Relaxed surfaces of Ti3IrN (Cmcm)

Miller indices refer to the conventional cell with roughly a = 3.0 Å, b = 10.9 Å, c = 8.1 Å. A slab's termination, or an adsorbate's site, needn't be the most stable one. Unless it was free, the lattice is the bulk crystal's, which may come from another functional.

A (130) slab (10 Ir, 10 N and 30 Ti atoms), relaxed in PBEsol:
50
Lattice="7.0228 0 0 0 8.1634 0 0 0 24.9336" pbc="T T F"
Ir 2.12 6.123 7.612
Ti 4.796 6.123 7.62
Ti 0.169 4.409 7.725
Ti 0.169 7.836 7.725
N 5.182 0.006 7.793
N 5.182 4.076 7.793
Ti 3.174 0.346 8.153
Ti 5.536 2.041 8.2
Ti 3.174 3.736 8.153
Ir 1.137 2.041 8.455
Ir 0.229 6.123 9.643
Ti 5.293 4.471 9.927
Ti 2.942 6.123 9.906
Ti 5.293 7.774 9.927
N 3.287 0.009 10.157
N 3.287 4.072 10.157
Ti 1.277 0.393 10.46
Ti 3.677 2.041 10.453
Ti 1.277 3.689 10.46
Ir 6.273 2.041 10.705
Ir 5.422 6.123 11.942
Ti 3.414 4.465 12.188
Ti 1.028 6.123 12.151
Ti 3.414 7.78 12.188
N 1.41 0 12.467
N 1.41 4.082 12.467
Ti 6.43 0.383 12.746
Ti 6.43 3.699 12.746
Ti 1.793 2.041 12.782
Ir 4.422 2.041 12.992
Ir 3.571 6.123 14.229
Ti 1.544 4.474 14.474
Ti 6.166 6.123 14.48
Ti 1.544 7.771 14.474
N 6.557 4.091 14.777
N 6.557 8.154 14.777
Ti 4.551 0.389 15.007
Ti 6.902 2.041 15.027
Ti 4.551 3.692 15.007
Ir 2.591 2.041 15.291
Ir 1.684 6.123 16.479
Ti 4.307 6.123 16.734
Ti 6.67 4.428 16.781
Ti 6.67 7.817 16.781
N 4.661 4.088 17.141
N 4.661 8.157 17.141
Ti 2.652 0.327 17.209
Ti 2.652 3.754 17.209
Ir 0.701 2.041 17.322
Ti 5.048 2.041 17.313

A (001) slab (4 Ir, 4 N and 12 Ti atoms), relaxed in PBEsol with the first 7 atoms held:
20
Lattice="2.9596 0 0 1.4798 5.4417 0 0 0 29.3912" pbc="T T F"
Ti 2.96 4.062 13.067
N 0 0 13.473
Ti 1.48 1.379 13.878
Ir 2.96 2.789 15.513
Ti 1.48 4.942 15.513
Ti 1.48 1.379 17.149
N 0 0 17.554
Ir 2.96 2.917 7.498
Ti 1.48 5.049 7.468
Ti 1.48 1.426 9.019
N 2.96 0.021 9.429
Ti 2.96 4.051 9.714
Ti 2.96 0.489 11.438
Ir 1.48 2.668 11.421
Ti 2.96 4.068 17.948
Ti 2.96 0.486 19.564
Ir 1.48 2.723 19.697
Ti 2.96 4.202 21.29
N 2.96 0.088 21.729
Ti 1.48 1.433 21.793

A (011) slab (8 Ir, 8 N and 24 Ti atoms), relaxed in PBEsol:
40
Lattice="2.9596 0 0 0 13.6048 0 0 0 27.1617" pbc="T T F"
Ti 0 12.777 7.502
Ti 1.48 10.281 7.746
Ti 0 2.974 8.287
N 1.48 4.35 8.626
Ir 1.48 0.878 8.657
Ir 1.48 7.869 8.819
N 0 11.191 8.757
Ti 0 5.664 9.135
Ti 1.48 12.046 9.907
Ti 0 9.585 10.082
Ti 1.48 3.533 10.618
Ti 0 1.051 10.821
Ti 1.48 7.373 11.327
Ir 0 5.279 11.865
N 0 8.686 11.948
N 1.48 1.933 11.955
Ir 0 12.156 12.056
Ti 1.48 10.029 12.483
Ti 0 2.778 13.124
Ti 1.48 0.329 13.312
Ti 0 7.832 13.85
Ti 1.48 5.383 14.038
Ti 0 11.737 14.678
Ir 1.48 9.61 15.106
N 0 6.228 15.207
N 1.48 13.08 15.214
Ir 1.48 2.882 15.296
Ti 0 0.788 15.834
Ti 1.48 7.11 16.341
Ti 0 4.629 16.544
Ti 1.48 12.181 17.08
Ti 0 9.72 17.254
Ti 1.48 2.498 18.026
Ir 0 0.292 18.343
N 1.48 10.575 18.404
N 0 3.811 18.536
Ir 0 7.283 18.504
Ti 1.48 5.187 18.875
Ti 0 11.485 19.416
Ti 1.48 8.989 19.66

A (110) slab (8 Ir, 8 N and 24 Ti atoms), relaxed in PBEsol:
40
Lattice="5.6393 0 0 0 8.1634 0 0 0 25.3995" pbc="T T F"
Ti 0.964 4.351 7.497
Ti 0.964 7.894 7.497
Ir 1.891 2.041 8.034
N 4.868 4.102 8.342
Ti 4.385 6.123 8.315
N 4.868 8.143 8.342
Ti 5.101 2.041 8.489
Ir 1.889 6.123 9.01
Ti 3.133 0.343 9.466
Ti 3.133 3.739 9.466
Ti 0.166 4.445 10.221
Ti 0.166 7.801 10.221
Ir 1.329 2.041 10.679
Ti 3.632 6.123 11.1
N 4.071 0.001 11.266
N 4.071 4.081 11.266
Ti 4.516 2.041 11.374
Ir 1.147 6.123 11.942
Ti 2.364 0.382 12.353
Ti 2.364 3.7 12.353
Ti 5.031 4.464 13.047
Ti 5.031 7.781 13.047
Ir 0.609 2.041 13.458
Ti 2.88 6.123 14.026
N 3.325 -0.001 14.133
N 3.325 4.082 14.133
Ti 3.764 2.041 14.3
Ir 0.427 6.123 14.721
Ti 1.59 0.363 15.178
Ti 1.59 3.719 15.178
Ti 4.263 4.425 15.933
Ti 4.263 7.821 15.933
Ir 5.507 2.041 16.39
Ti 2.294 6.123 16.911
N 2.527 0.021 17.057
Ti 3.01 2.041 17.084
N 2.527 4.061 17.057
Ir 5.505 6.123 17.366
Ti 0.792 0.269 17.902
Ti 0.792 3.812 17.902
